Relaxed point defects in LiCs2Ge3As (R3m)

Each is one defect in a periodic cell, named by the atoms that it adds and removes. Nearby atoms may have rearranged, and its site needn't be the most stable one. Unless it was free, the lattice is the bulk crystal's, which may come from another functional.

Li in place of one Ge atom (As8Cs16Ge23Li9, charge +1), relaxed in r2SCAN:
56
Lattice="-6.8685 -3.9655 -10.8011 0 -7.9311 10.8011 -6.8685 3.9655 10.8011" pbc="T T T"
As -6.877 -3.936 -9.251
Li -6.906 -3.853 -6.594
Ge -9.295 -2.796 -5.992
Ge -6.862 -6.417 -5.938
Ge -4.778 -2.392 -5.727
As -6.885 -7.879 -3.896
As -10.39 -1.991 -3.888
Cs -6.882 -3.958 -2.688
Li -3.432 -1.979 -1.403
Li -6.852 -7.925 -1.257
Li -10.337 -1.961 -1.249
Ge -6.913 -10.416 -0.493
Ge -9.021 -6.682 -0.531
Ge -4.703 -6.641 -0.517
Ge -10.287 -4.485 -0.538
Ge -3.435 -4.467 -0.526
Ge -12.496 -0.71 -0.502
Ge -8.154 -0.714 -0.514
Ge -1.282 -0.716 -0.488
Ge -5.636 -0.72 -0.339
Cs -6.907 -3.981 1.322
As -10.288 -5.946 1.509
As -3.435 -5.949 1.519
As -7.109 0.121 1.596
Cs -3.175 -2.152 2.548
Cs -10.368 -2.044 2.632
Cs -6.897 -7.913 2.682
Li -5.938 -0.514 3.753
Li -10.32 -5.911 4.142
Li -3.443 -5.999 4.159
Ge -3.162 -8.67 4.727
Ge -5.613 -4.558 4.828
Li -8.444 1.093 4.829
Ge -10.331 -8.419 4.884
Ge -12.489 -4.664 4.868
Ge -8.127 -4.701 4.888
Ge -1.276 -4.635 4.869
Ge -7.076 -2.432 4.937
Ge -4.979 1.492 4.954
Cs -3.479 -2.001 6.714
Cs -7.082 -7.829 6.78
Cs -10.403 -2.138 6.8
As -9.879 1.541 6.8
As -6.853 -3.939 6.915
Cs -3.467 -5.994 8.077
Cs -10.367 -5.922 8.101
Cs -6.814 -0.036 8.178
Li -6.872 -3.941 9.553
Ge -6.889 -6.451 10.303
Ge -9.043 -2.699 10.273
Ge -4.675 -2.705 10.268
Cs -10.426 -5.884 11.982
Cs -3.497 -5.934 12.116
Cs -6.841 -0.047 12.081
Cs -6.856 -3.846 13.422
Cs -6.865 -3.802 17.62

Li in place of one Ge atom (As8Cs16Ge23Li9, charge -1), relaxed in r2SCAN:
56
Lattice="-6.8685 -3.9655 -10.8011 0 -7.9311 10.8011 -6.8685 3.9655 10.8011" pbc="T T T"
As -6.929 -3.917 -9.249
Li -6.783 -3.816 -6.578
Ge -6.935 -6.4 -5.952
Ge -9.285 -2.833 -5.994
Ge -4.408 -2.843 -6.014
As -6.912 -7.854 -3.897
As -3.179 -2.094 -3.921
As -10.399 -2.019 -3.894
Cs -6.862 -3.93 -2.745
Li -3.483 -1.942 -1.395
Li -6.86 -7.909 -1.259
Li -10.366 -1.943 -1.257
Ge -8.132 -0.733 -0.595
Ge -6.931 -10.397 -0.496
Ge -9.045 -6.662 -0.537
Ge -4.713 -6.632 -0.508
Ge -10.323 -4.468 -0.543
Ge -3.448 -4.449 -0.521
Ge -12.535 -0.691 -0.496
Ge -1.327 -0.684 -0.488
Ge -5.616 -0.736 -0.353
Cs -6.952 -3.98 1.319
As -10.313 -5.928 1.505
As -3.433 -5.931 1.524
As -7.126 0.117 1.533
Cs -3.253 -2.133 2.582
Cs -10.383 -1.983 2.674
Cs -6.792 -7.972 2.794
Li -6.09 -0.449 3.778
Li -3.453 -6.076 4.217
Li -10.341 -5.914 4.155
Ge -3.194 -8.574 4.802
Ge -5.59 -4.593 4.799
Li -8.689 1.146 4.847
Ge -10.293 -8.44 4.895
Ge -8.103 -4.756 4.889
Ge -12.517 -4.629 4.867
Ge -1.314 -4.636 4.875
Ge -7.091 -2.459 4.9
Ge -4.995 1.501 4.942
Cs -6.549 -8.148 6.665
Cs -10.45 -1.978 6.744
Cs -3.537 -1.999 6.707
As -6.825 -3.955 6.889
Cs -10.243 -5.985 8.061
Cs -3.484 -6.014 8.061
Cs -6.92 0.025 8.118
Li -6.886 -3.941 9.524
Ge -6.873 -6.475 10.222
Ge -9.061 -2.689 10.262
Ge -4.702 -2.693 10.267
Cs -10.422 -5.916 12.125
Cs -3.514 -5.914 12.123
Cs -6.874 -0.014 12.087
Cs -6.914 -3.874 13.449
Cs -6.992 -3.803 17.581

Li in place of one Ge atom (As8Cs16Ge23Li9, charge -3), relaxed in r2SCAN:
56
Lattice="-6.8685 -3.9655 -10.8011 0 -7.9311 10.8011 -6.8685 3.9655 10.8011" pbc="T T T"
As -6.955 -3.968 -9.335
Li -6.781 -3.886 -6.63
Ge -4.557 -2.796 -6.07
Ge -6.948 -6.445 -5.969
Ge -9.09 -2.778 -5.981
As -6.912 -7.889 -3.905
As -10.087 -1.937 -3.835
Cs -6.77 -3.812 -2.713
Li -3.547 -1.914 -1.638
Li -6.852 -7.915 -1.27
Li -10.189 -1.857 -1.166
Ge -5.601 -0.775 -0.704
Ge -6.956 -10.445 -0.583
Ge -4.7 -6.598 -0.555
Ge -10.332 -4.455 -0.563
Ge -3.429 -4.413 -0.59
Ge -12.532 -0.731 -0.576
Ge -1.345 -0.745 -0.58
Ge -9.043 -6.653 -0.542
Ge -8.044 -0.737 -0.142
Cs -6.907 -3.895 1.355
As -10.304 -5.906 1.498
As -3.418 -5.875 1.476
As -7.438 0.378 2.12
Cs -3.485 -1.995 2.504
Cs -6.8 -7.961 2.734
Cs -10.343 -1.948 2.664
Li -6.273 -0.277 4.121
Li -3.467 -6.074 4.194
Li -10.314 -5.911 4.157
Li -8.87 1.14 4.341
Ge -3.325 -8.542 4.739
Ge -5.585 -4.617 4.847
Ge -10.196 -8.431 4.897
Ge -12.531 -4.679 4.854
Ge -8.102 -4.73 4.904
Ge -1.33 -4.677 4.87
Ge -7.044 -2.463 5.011
Ge -4.787 1.448 5.102
Cs -6.652 -8.097 6.609
As -9.875 1.72 6.633
Cs -10.463 -1.963 6.682
Cs -3.487 -1.983 6.697
As -6.831 -4.049 6.955
Cs -10.137 -6.05 8.136
Cs -3.602 -6.109 8.109
Cs -6.927 0.017 8.074
Li -6.889 -4.106 9.62
Ge -9.044 -2.682 10.226
Ge -4.706 -2.7 10.267
Ge -6.799 -6.549 10.617
Cs -10.493 -5.888 12.038
Cs -6.922 -0.002 12.08
Cs -3.542 -6.007 12.166
Cs -6.903 -3.951 13.458
Cs -7.049 -3.887 17.489

Li in place of one Ge atom (As8Cs16Ge23Li9, charge +2, atomic moments summing to 0.4 μB), relaxed in r2SCAN:
56
Lattice="-6.8685 -3.9655 -10.8011 0 -7.9311 10.8011 -6.8685 3.9655 10.8011" pbc="T T T"
As -6.874 -3.937 -9.235
Li -7.093 -3.864 -6.605
Ge -9.521 -2.862 -6.032
Ge -6.877 -6.408 -5.928
Ge -4.891 -2.344 -5.64
As -6.906 -7.864 -3.885
As -10.493 -1.996 -3.892
Cs -6.934 -4.006 -2.648
Li -6.861 -7.921 -1.255
Li -3.408 -1.999 -1.339
Li -10.325 -1.964 -1.243
Ge -6.901 -10.403 -0.465
Ge -9.023 -6.673 -0.523
Ge -4.701 -6.661 -0.524
Ge -10.287 -4.481 -0.523
Ge -3.425 -4.498 -0.546
Ge -12.473 -0.693 -0.482
Ge -8.127 -0.726 -0.51
Ge -1.256 -0.705 -0.498
Ge -5.61 -0.722 -0.394
Cs -6.901 -3.967 1.303
As -3.433 -5.96 1.506
As -10.287 -5.946 1.519
As -7.032 0.093 1.586
Cs -3.133 -2.211 2.494
Cs -6.96 -7.882 2.628
Cs -10.352 -2.045 2.624
Li -5.71 -0.576 3.693
Li -10.321 -5.9 4.149
Li -3.455 -5.92 4.106
Ge -5.622 -4.472 4.798
Ge -10.423 -8.428 4.875
Ge -12.497 -4.649 4.882
Ge -8.131 -4.635 4.865
Ge -1.278 -4.641 4.881
Ge -7.098 -2.351 4.934
Li -7.929 0.887 4.86
Ge -5.173 1.572 5.002
As -9.845 1.453 6.638
Cs -3.485 -1.998 6.742
Cs -7.214 -7.77 6.777
Cs -10.409 -2.204 6.813
As -6.852 -3.885 6.897
Cs -10.409 -5.919 8.127
Cs -3.486 -5.848 8.144
Cs -6.783 -0.062 8.274
Li -6.861 -3.948 9.541
Ge -6.871 -6.458 10.295
Ge -9.036 -2.724 10.272
Ge -4.676 -2.699 10.281
Cs -10.39 -5.897 11.978
Cs -3.506 -5.931 12.103
Cs -6.804 -0.046 12.109
Cs -6.828 -3.813 13.38
Ge -9.906 -4.853 15.519
Cs -6.895 -3.721 17.668

Li in place of one Ge atom (As8Cs16Ge23Li9, charge -2, atomic moments summing to 0.3 μB), loosely relaxed in r2SCAN:
56
Lattice="-6.8685 -3.9655 -10.8011 0 -7.9311 10.8011 -6.8685 3.9655 10.8011" pbc="T T T"
As -6.886 -3.967 -9.3
Li -6.77 -3.857 -6.619
Ge -4.58 -2.772 -5.986
Ge -9.032 -2.715 -5.986
Ge -6.916 -6.425 -5.946
As -6.89 -7.896 -3.899
As -3.348 -2.052 -3.906
As -10.211 -1.969 -3.898
Cs -6.766 -3.866 -2.797
Li -3.486 -1.942 -1.409
Li -6.862 -7.924 -1.26
Li -10.298 -1.955 -1.268
Ge -12.5 -0.735 -0.553
Ge -6.893 -10.433 -0.541
Ge -9.037 -6.674 -0.53
Ge -4.706 -6.646 -0.532
Ge -10.319 -4.477 -0.539
Ge -3.455 -4.453 -0.529
Ge -8.112 -0.728 -0.512
Ge -5.591 -0.749 -0.498
Ge -1.293 -0.719 -0.53
Cs -6.938 -3.966 1.319
As -10.311 -5.94 1.508
As -3.454 -5.934 1.514
As -6.966 0.07 1.567
Cs -3.478 -1.979 2.671
Cs -10.31 -1.942 2.689
Cs -6.767 -7.993 2.807
Li -6.583 -0.123 4.044
Li -3.461 -6.075 4.213
Li -10.304 -5.918 4.157
Ge -3.331 -8.514 4.821
Li -8.906 1.179 4.839
Ge -10.283 -8.436 4.863
Ge -12.503 -4.663 4.858
Ge -8.109 -4.692 4.872
Ge -5.585 -4.691 4.852
Ge -1.301 -4.659 4.874
Ge -6.952 -2.457 4.874
Ge -4.763 1.342 4.954
Cs -6.686 -8.071 6.674
Cs -10.401 -1.958 6.696
Cs -3.518 -1.963 6.696
As -6.844 -3.945 6.895
Cs -3.501 -6.078 8.021
Cs -6.942 0.028 8.039
Cs -10.271 -5.973 8.077
Li -6.887 -3.966 9.533
Ge -6.855 -6.48 10.269
Ge -9.051 -2.69 10.27
Ge -4.698 -2.705 10.27
Cs -3.516 -5.962 12.124
Cs -6.942 -0.002 12.1
Cs -10.36 -5.963 12.164
Cs -6.909 -3.988 13.502
Cs -7.003 -3.95 17.503

Li in place of one As atom (As7Cs16Ge24Li9, charge +2), relaxed in r2SCAN:
56
Lattice="-6.8685 -3.9655 -10.8011 0 -7.9311 10.8011 -6.8685 3.9655 10.8011" pbc="T T T"
Li -7.237 -4.277 -8.111
Ge -6.901 -6.48 -6.531
Ge -8.986 -2.763 -6.364
Ge -4.671 -2.736 -5.964
Li -6.858 -4.088 -5.477
As -6.836 -7.361 -4.16
As -9.946 -2.2 -4.068
As -3.411 -1.975 -3.889
Cs -6.828 -3.891 -2.332
Li -6.869 -7.901 -1.464
Li -10.296 -1.982 -1.271
Li -3.428 -1.961 -1.201
Ge -6.902 -10.508 -0.723
Ge -9.03 -6.694 -0.593
Ge -10.301 -4.498 -0.574
Ge -4.709 -6.707 -0.533
Ge -3.443 -4.511 -0.535
Ge -8.148 -0.716 -0.538
Ge -5.62 -0.722 -0.524
Ge -12.56 -0.675 -0.231
Ge -1.248 -0.594 -0.01
Cs -6.974 -4.024 1.416
As -10.308 -5.984 1.451
As -3.413 -5.998 1.486
As -6.903 0.039 1.49
Cs -6.859 -7.824 2.666
Cs -3.7 -2.136 2.656
Cs -10.185 -2.048 2.677
Li -10.292 -5.958 4.091
Li -3.432 -5.93 4.124
Li -6.832 -0.01 4.117
Ge -10.199 -8.508 4.823
Ge -12.456 -4.599 4.811
Ge -4.61 1.205 4.836
Ge -3.452 -8.461 4.86
Ge -8.151 -4.697 4.878
Ge -5.623 -4.717 4.866
Ge -1.258 -4.614 4.866
Ge -6.89 -2.518 4.867
Ge -9.015 1.24 4.874
Cs -3.495 -2.011 6.648
Cs -6.869 -7.95 6.691
Cs -10.292 -1.954 6.7
As -6.881 -3.982 6.901
Cs -10.255 -5.914 8.017
Cs -3.513 -5.914 8.029
Cs -6.856 -0.102 7.991
Li -6.86 -3.964 9.507
Ge -6.896 -6.471 10.212
Ge -9.057 -2.748 10.208
Ge -4.678 -2.713 10.188
Cs -3.687 -5.84 12.012
Cs -6.904 -0.24 11.952
Cs -10.18 -5.898 12.092
Cs -6.884 -3.958 13.409
Cs -6.877 -3.956 17.317

Li in place of one As atom (As7Cs16Ge24Li9, charge -2, atomic moments summing to 0.7 μB), relaxed in r2SCAN:
56
Lattice="-6.8685 -3.9655 -10.8011 0 -7.9311 10.8011 -6.8685 3.9655 10.8011" pbc="T T T"
Li -6.869 -3.923 -9.049
Li -6.842 -3.988 -6.28
Ge -6.877 -6.446 -6.032
Ge -8.982 -2.75 -6.022
Ge -4.723 -2.724 -5.995
As -6.875 -7.984 -3.903
As -10.332 -1.989 -3.899
As -3.413 -1.991 -3.904
Cs -6.894 -3.961 -2.654
Li -6.84 -8.045 -1.286
Li -10.404 -1.906 -1.282
Li -3.29 -1.903 -1.288
Ge -9.001 -6.674 -0.572
Ge -4.703 -6.641 -0.563
Ge -10.292 -4.464 -0.57
Ge -3.445 -4.447 -0.561
Ge -5.574 -0.758 -0.571
Ge -8.118 -0.74 -0.565
Ge -1.21 -0.665 -0.506
Ge -6.887 -10.404 -0.404
Ge -12.449 -0.734 -0.356
Cs -6.923 -3.971 1.324
As -10.255 -5.926 1.478
As -3.44 -5.924 1.477
As -6.848 -0.03 1.474
Cs -6.892 -7.939 2.638
Cs -10.337 -1.983 2.64
Cs -3.425 -1.977 2.646
Li -10.299 -5.96 4.129
Li -3.411 -5.955 4.126
Li -6.85 0.018 4.121
Ge -10.254 -8.488 4.845
Ge -3.466 -8.472 4.849
Ge -12.466 -4.667 4.841
Ge -1.255 -4.669 4.84
Ge -9.064 1.225 4.834
Ge -4.643 1.227 4.836
Ge -8.132 -4.688 4.903
Ge -5.6 -4.701 4.865
Ge -6.881 -2.499 4.87
Cs -6.919 -7.966 6.686
Cs -10.389 -1.99 6.689
Cs -3.44 -1.983 6.684
As -6.833 -3.95 6.918
Cs -10.51 -6.072 8.122
Cs -3.277 -6.009 8.118
Cs -6.846 0.17 8.12
Li -6.848 -3.959 9.548
Ge -6.846 -6.49 10.236
Ge -9.037 -2.68 10.231
Ge -4.662 -2.698 10.251
Cs -10.345 -5.946 12.077
Cs -3.477 -5.941 12.079
Cs -6.896 -0.005 12.069
Cs -6.873 -3.966 13.525
Cs -6.905 -3.99 17.605

Li in place of one As atom (As7Cs16Ge24Li9, charge +1, atomic moments summing to 0.4 μB), loosely relaxed in r2SCAN:
56
Lattice="-6.8685 -3.9655 -10.8011 0 -7.9311 10.8011 -6.8685 3.9655 10.8011" pbc="T T T"
Li -6.94 -4.525 -8.609
Ge -6.897 -6.504 -6.532
Ge -9.008 -2.736 -6.132
Ge -4.647 -2.73 -5.972
Li -6.822 -4.074 -5.753
As -6.832 -7.397 -4.164
As -10.163 -2.064 -3.969
As -3.428 -1.987 -3.89
Cs -6.863 -3.868 -2.481
Li -6.862 -7.947 -1.429
Li -10.376 -1.935 -1.249
Li -3.391 -1.918 -1.207
Ge -6.878 -10.528 -0.625
Ge -9.019 -6.694 -0.595
Ge -4.721 -6.672 -0.555
Ge -10.289 -4.494 -0.578
Ge -3.454 -4.489 -0.548
Ge -8.156 -0.718 -0.535
Ge -5.628 -0.72 -0.535
Ge -12.462 -0.656 -0.193
Ge -1.34 -0.577 -0.127
Cs -6.937 -4.014 1.35
As -10.298 -5.975 1.451
As -3.438 -5.976 1.48
As -6.904 0.023 1.495
Cs -6.874 -7.921 2.62
Cs -3.644 -2.072 2.661
Cs -10.155 -2.048 2.678
Li -10.272 -5.944 4.097
Li -3.435 -5.939 4.123
Li -6.838 -0.015 4.122
Ge -10.258 -8.466 4.846
Ge -12.453 -4.63 4.806
Ge -4.656 1.242 4.845
Ge -3.427 -8.458 4.872
Ge -8.124 -4.698 4.886
Ge -5.602 -4.724 4.88
Ge -1.251 -4.642 4.855
Ge -6.863 -2.519 4.878
Ge -8.996 1.246 4.889
Cs -6.911 -7.945 6.691
Cs -10.283 -1.978 6.705
Cs -3.528 -2.004 6.665
As -6.862 -3.982 6.914
Cs -10.333 -5.967 8.079
Cs -3.444 -5.974 8.07
Cs -6.853 0.054 8.071
Li -6.87 -3.959 9.525
Ge -6.913 -6.465 10.235
Ge -9.072 -2.737 10.212
Ge -4.671 -2.716 10.195
Cs -6.934 -0.247 11.952
Cs -10.257 -5.891 12.118
Cs -3.669 -5.874 12.081
Cs -6.895 -3.946 13.486
Cs -6.87 -4.002 17.477

Li in place of one As atom (As7Cs16Ge24Li9, charge -1, atomic moments summing to 0.4 μB), loosely relaxed in r2SCAN:
56
Lattice="-6.8685 -3.9655 -10.8011 0 -7.9311 10.8011 -6.8685 3.9655 10.8011" pbc="T T T"
Li -6.851 -3.87 -9.016
Li -6.856 -4.01 -6.134
Ge -4.706 -2.714 -6.095
Ge -6.877 -6.479 -6.016
Ge -8.998 -2.751 -6.039
As -6.875 -7.968 -3.902
As -10.291 -1.998 -3.907
As -3.506 -2.019 -3.947
Cs -6.902 -3.963 -2.608
Li -6.841 -8.028 -1.276
Li -10.38 -1.917 -1.278
Li -3.306 -1.911 -1.291
Ge -9.005 -6.674 -0.559
Ge -4.702 -6.638 -0.563
Ge -10.291 -4.467 -0.558
Ge -3.446 -4.449 -0.569
Ge -8.112 -0.739 -0.559
Ge -5.573 -0.749 -0.565
Ge -6.846 -10.434 -0.467
Ge -12.44 -0.702 -0.384
Ge -1.22 -0.695 -0.418
Cs -6.912 -3.957 1.337
As -10.274 -5.935 1.485
As -3.433 -5.921 1.471
As -6.848 -0.016 1.477
Cs -6.877 -7.872 2.641
Cs -10.29 -2.008 2.654
Cs -3.459 -2.002 2.652
Li -10.293 -5.962 4.129
Li -3.423 -5.944 4.113
Li -6.85 0.009 4.12
Ge -10.263 -8.483 4.846
Ge -3.459 -8.46 4.835
Ge -9.05 1.239 4.841
Ge -12.465 -4.699 4.86
Ge -8.132 -4.687 4.894
Ge -5.601 -4.697 4.865
Ge -1.258 -4.694 4.857
Ge -6.879 -2.498 4.874
Ge -4.656 1.232 4.853
Cs -6.921 -7.965 6.683
Cs -10.381 -1.992 6.686
Cs -3.449 -1.987 6.681
As -6.849 -3.962 6.912
Cs -10.449 -6.035 8.092
Cs -3.329 -5.996 8.093
Cs -6.863 0.125 8.103
Li -6.854 -3.959 9.543
Ge -6.85 -6.486 10.232
Ge -9.039 -2.679 10.22
Ge -4.667 -2.696 10.252
Cs -10.261 -5.901 12.051
Cs -3.516 -5.931 12.076
Cs -6.914 -0.043 12.086
Cs -6.867 -3.959 13.513
Cs -6.909 -3.998 17.558

Li in place of one As atom (As7Cs16Ge24Li9, charge -3, atomic moments summing to 0.3 μB), relaxed in r2SCAN:
56
Lattice="-6.8685 -3.9655 -10.8011 0 -7.9311 10.8011 -6.8685 3.9655 10.8011" pbc="T T T"
Li -6.949 -3.952 -9.047
Li -6.833 -3.971 -6.27
Ge -6.887 -6.421 -6.053
Ge -4.718 -2.708 -6.051
Ge -8.965 -2.744 -6.044
As -6.857 -8.005 -3.896
As -10.347 -1.952 -3.882
As -3.4 -2.001 -3.927
Cs -6.897 -3.963 -2.667
Li -6.831 -8.075 -1.284
Li -10.414 -1.898 -1.27
Li -3.268 -1.904 -1.307
Ge -8.999 -6.685 -0.585
Ge -4.706 -6.656 -0.563
Ge -10.294 -4.474 -0.585
Ge -3.454 -4.455 -0.569
Ge -5.571 -0.768 -0.588
Ge -8.121 -0.743 -0.57
Ge -6.835 -10.425 -0.405
Ge -12.462 -0.701 -0.408
Ge -1.265 -0.732 -0.379
Cs -6.919 -3.971 1.33
As -10.217 -5.912 1.479
As -3.457 -5.919 1.481
As -6.838 -0.052 1.471
Cs -6.909 -7.951 2.621
Cs -10.376 -1.981 2.614
Cs -3.443 -1.974 2.661
Li -10.302 -5.951 4.119
Li -3.414 -5.936 4.138
Li -6.832 0.016 4.121
Ge -10.247 -8.485 4.84
Ge -3.445 -8.465 4.838
Ge -12.467 -4.64 4.822
Ge -1.255 -4.647 4.84
Ge -9.057 1.225 4.802
Ge -4.625 1.226 4.843
Ge -8.146 -4.686 4.925
Ge -5.62 -4.706 4.877
Ge -6.897 -2.501 4.872
Cs -6.902 -7.974 6.679
Cs -10.395 -1.969 6.682
Cs -3.438 -1.974 6.68
As -6.819 -3.92 6.942
Cs -10.497 -6.066 8.092
Cs -6.841 0.227 8.136
Cs -3.216 -6.05 8.15
Li -6.838 -3.958 9.57
Ge -6.841 -6.497 10.243
Ge -9.04 -2.688 10.244
Ge -4.658 -2.709 10.257
Cs -10.386 -5.96 12.059
Cs -3.44 -5.984 12.077
Cs -6.93 0.027 12.061
Cs -6.861 -3.96 13.545
Cs -6.924 -3.995 17.672

Ge in place of one Cs atom (As8Cs15Ge25Li8, charge +1), loosely relaxed in r2SCAN:
56
Lattice="-6.8685 -3.9655 -10.8011 0 -7.9311 10.8011 -6.8685 3.9655 10.8011" pbc="T T T"
As -6.871 -3.956 -9.284
Li -6.85 -3.932 -6.669
Ge -6.853 -6.444 -5.92
Ge -9.012 -2.698 -5.942
Ge -4.665 -2.667 -5.938
As -6.863 -7.923 -3.891
As -10.29 -1.952 -3.921
As -3.401 -1.962 -3.898
Cs -6.6 -3.979 -2.822
Li -10.322 -1.789 -1.358
Li -6.688 -7.967 -1.32
Li -3.347 -2.052 -1.278
Ge -10.677 -4.372 -0.655
Ge -6.908 -10.401 -0.499
Ge -4.546 -6.742 -0.545
Ge -8.795 -6.316 -0.496
Ge -3.34 -4.562 -0.547
Ge -5.566 -0.882 -0.521
Ge -12.482 -0.694 -0.524
Ge -1.26 -0.705 -0.529
Ge -8.067 -1.011 -0.427
Ge -8.414 -3.841 0.416
As -3.324 -6.023 1.499
As -10.148 -5.642 1.519
As -6.817 -0.144 1.526
Cs -3.868 -2.346 2.549
Cs -6.774 -7.584 2.639
Cs -10.293 -1.843 2.869
Li -3.41 -5.925 4.146
Li -6.84 -0.028 4.171
Li -10.266 -5.908 4.295
Ge -10.303 -8.448 4.812
Ge -3.401 -8.422 4.867
Ge -12.473 -4.682 4.854
Ge -5.591 -4.711 4.947
Ge -1.257 -4.662 4.878
Ge -6.864 -2.524 4.93
Ge -9.006 1.277 4.859
Ge -4.683 1.265 4.861
Ge -8.096 -4.69 4.993
Cs -3.435 -1.946 6.531
Cs -6.921 -7.965 6.685
Cs -10.285 -2.06 6.747
As -6.789 -3.944 7.015
Cs -3.429 -6.016 8.037
Cs -6.967 0.043 8.006
Cs -10.273 -5.968 8.09
Li -6.851 -4.128 9.556
Ge -6.886 -6.642 10.264
Ge -8.878 -2.756 10.282
Ge -4.417 -2.816 10.367
Cs -10.348 -5.968 12.114
Cs -3.429 -6.209 12.198
Cs -7.077 0.132 12.195
Cs -6.898 -3.995 13.532
Cs -6.876 -3.945 17.517

Ge in place of one Cs atom (As8Cs15Ge25Li8, charge -1), relaxed in r2SCAN:
56
Lattice="-6.8685 -3.9655 -10.8011 0 -7.9311 10.8011 -6.8685 3.9655 10.8011" pbc="T T T"
As -6.723 -4.002 -9.32
Li -6.847 -3.887 -6.64
Ge -6.865 -6.394 -5.93
Ge -8.995 -2.598 -5.9
Ge -4.65 -2.646 -5.928
As -6.814 -7.892 -3.913
As -3.388 -1.923 -3.894
As -10.297 -1.791 -3.928
Cs -6.87 -3.937 -2.238
Li -10.175 -1.899 -1.406
Li -6.767 -7.946 -1.301
Li -3.347 -1.981 -1.272
Ge -4.565 -6.709 -0.569
Ge -3.317 -4.537 -0.578
Ge -1.109 -0.793 -0.559
Ge -12.329 -0.696 -0.579
Ge -5.577 -0.708 -0.606
Ge -8.083 -0.562 -0.615
Ge -6.832 -10.447 -0.537
Ge -8.995 -6.633 -0.494
Ge -10.349 -4.266 -0.479
As -3.314 -6 1.47
Ge -9.078 -4.984 1.541
As -6.829 0.02 1.457
Cs -4.016 -2.423 2.479
Cs -6.797 -7.7 2.62
Cs -10.091 -1.755 2.65
Li -10.286 -5.831 3.965
Li -6.79 0.042 4.139
Li -3.424 -5.891 4.157
Ge -10.291 -8.35 4.742
Ge -12.466 -4.631 4.805
Ge -8.121 -4.603 4.765
Ge -3.399 -8.391 4.868
Ge -5.619 -4.66 4.941
Ge -1.261 -4.611 4.876
Ge -6.859 -2.454 4.933
Ge -8.986 1.314 4.868
Ge -4.659 1.355 4.871
Cs -3.425 -1.855 6.597
Cs -6.881 -7.896 6.658
Cs -10.354 -1.935 6.669
As -6.902 -3.924 6.966
Cs -10.221 -5.893 7.965
Cs -6.769 0.002 8.075
Cs -3.432 -5.8 8.154
Li -6.719 -3.913 9.487
Ge -8.9 -2.755 10.235
Ge -4.689 -2.453 10.214
Ge -6.711 -6.371 10.28
Cs -10.311 -5.899 12.064
Cs -6.96 0.081 12.191
Cs -3.321 -6.615 12.265
As -3.556 -3.152 12.331
Cs -6.907 -4.026 13.484
Cs -6.886 -3.902 17.49

Ge in place of one Cs atom (As8Cs15Ge25Li8, charge -3), relaxed in r2SCAN:
56
Lattice="-6.8685 -3.9655 -10.8011 0 -7.9311 10.8011 -6.8685 3.9655 10.8011" pbc="T T T"
As -6.826 -4.053 -9.315
Ge -8.964 -2.766 -5.909
Ge -6.933 -6.561 -5.788
Ge -4.752 -2.753 -5.764
Li -6.873 -4.153 -4.748
As -6.932 -8.297 -3.87
As -10.354 -1.974 -3.924
As -3.284 -1.886 -3.9
Ge -6.823 -5.934 -2.74
Li -6.787 -8.083 -1.262
Li -10.208 -2.017 -1.287
Li -3.478 -1.974 -1.273
Ge -8.662 -6.487 -0.698
Ge -4.944 -6.511 -0.614
Ge -12.436 -0.76 -0.608
Ge -1.231 -0.764 -0.582
Ge -6.86 -10.491 -0.543
Ge -3.555 -4.449 -0.466
Ge -8.126 -0.534 -0.526
Ge -5.595 -0.523 -0.531
Ge -10.124 -4.469 -0.389
Cs -6.881 -3.77 1.113
As -6.871 0.276 1.476
As -10.779 -5.846 1.599
As -3.102 -5.799 1.603
Cs -6.901 -7.752 2.6
Cs -10.459 -2.042 2.694
Cs -3.294 -2.011 2.687
Li -10.273 -5.973 4.038
Li -3.474 -5.987 4.061
Li -6.858 0.073 4.079
Ge -1.299 -4.793 4.671
Ge -10.204 -8.463 4.84
Ge -3.547 -8.466 4.816
Ge -12.477 -4.756 4.77
Ge -8.136 -4.651 4.799
Ge -5.601 -4.663 4.804
Ge -6.873 -2.466 4.769
Ge -9.091 1.256 4.79
Ge -4.638 1.273 4.793
Cs -10.332 -1.899 6.726
Cs -3.455 -1.893 6.717
Cs -6.912 -8.096 6.779
As -6.881 -3.909 6.83
Cs -10.352 -5.841 8.002
Cs -3.396 -5.848 7.992
Cs -6.852 0.021 8.015
Li -6.824 -3.697 9.45
Ge -4.427 -2.686 10.096
Ge -6.893 -6.258 10.188
Ge -9.199 -2.683 10.168
Cs -6.909 0.055 11.922
Cs -3.382 -5.793 12.048
Cs -10.447 -5.83 12.08
Cs -6.9 -3.849 13.385
Cs -6.877 -4.009 17.409
